Relaxed crystal structures

ScMnFeAl (F-43m), relaxed in r2SCAN:
{"group": "F-43m", "cell": {"a": 6.183}, "sites": [["Al", "4a", 0, 0, 0], ["Sc", "4b", 0.5, 0.5, 0.5], ["Mn", "4c", 0.25, 0.25, 0.25], ["Fe", "4d", 0.75, 0.75, 0.75]]}

GdFeCo (Imma), relaxed in r2SCAN:
{"group": "Imma", "cell": {"a": 5.282, "b": 5.252, "c": 7.072}, "sites": [["Gd", "4e", 0, 0.25, 0.1204], ["Fe", "4b", 0, 0, 0.5], ["Co", "4d", 0.25, 0.25, 0.75]]}

GdFeNi (Imma), relaxed in r2SCAN:
{"group": "Imma", "cell": {"a": 5.286, "b": 5.019, "c": 7.345}, "sites": [["Gd", "4e", 0, 0.25, 0.1275], ["Fe", "4b", 0, 0, 0.5], ["Ni", "4d", 0.25, 0.25, 0.75]]}

GdFeNi2 (R-3m), relaxed in r2SCAN:
{"group": "R-3m", "cell": {"a": 5.107, "c": 23.883}, "sites": [["Gd", "3a", 0, 0, 0], ["Gd", "6c", 0, 0, 0.1383], ["Fe", "3b", 0, 0, 0.5], ["Fe", "6c", 0, 0, 0.3324], ["Ni", "18h", 0.4997, 0.5003, 0.0817]]}

GdFeNiCu (R3m), relaxed in r2SCAN:
{"group": "R3m", "cell": {"a": 5.121, "c": 24.526}, "sites": [["Gd", "3a", 0, 0, 0], ["Gd", "3a", 0, 0, 0.136], ["Gd", "3a", 0, 0, 0.8579], ["Fe", "3a", 0, 0, 0.4958], ["Fe", "3a", 0, 0, 0.3369], ["Fe", "3a", 0, 0, 0.6696], ["Ni", "9b", 0.5004, 0.4996, 0.0818], ["Cu", "9b", 0.5008, 0.4992, 0.9186]]}

TiMnFeBe (F-43m), relaxed in r2SCAN:
{"group": "F-43m", "cell": {"a": 5.707}, "sites": [["Be", "4a", 0, 0, 0], ["Ti", "4b", 0.5, 0.5, 0.5], ["Mn", "4c", 0.25, 0.25, 0.25], ["Fe", "4d", 0.75, 0.75, 0.75]]}

GdFeNi2 (P63/mmc), relaxed in r2SCAN:
{"group": "P6_3/mmc", "cell": {"a": 5.105, "c": 15.927}, "sites": [["Gd", "2c", "1/3", "2/3", 0.25], ["Gd", "4f", "1/3", "2/3", 0.0423], ["Fe", "2a", 0, 0, 0], ["Fe", "2b", 0, 0, 0.25], ["Fe", "2d", "1/3", "2/3", 0.75], ["Ni", "12k", 0.8334, 0.6668, 0.1275]]}

GdFeNi2 (Cm), relaxed in r2SCAN:
{"group": "Cm", "cell": {"a": 8.641, "b": 5.088, "c": 8.616, "beta": 109.36}, "sites": [["Gd", "2a", 0, 0, 0], ["Gd", "2a", 0.1411, 0, 0.4184], ["Gd", "2a", 0.8642, 0, 0.5846], ["Ni", "2a", 0.5042, 0, 0.4942], ["Fe", "2a", 0.3315, 0, 0.9883], ["Fe", "2a", 0.6628, 0, -0.0052], ["Fe", "2a", 0.5745, 0, 0.2373], ["Ni", "4b", 0.3273, 0.2494, 0.2373], ["Ni", "2a", 0.4196, 0, 0.7523], ["Ni", "4b", 0.6683, 0.2461, 0.7534]]}
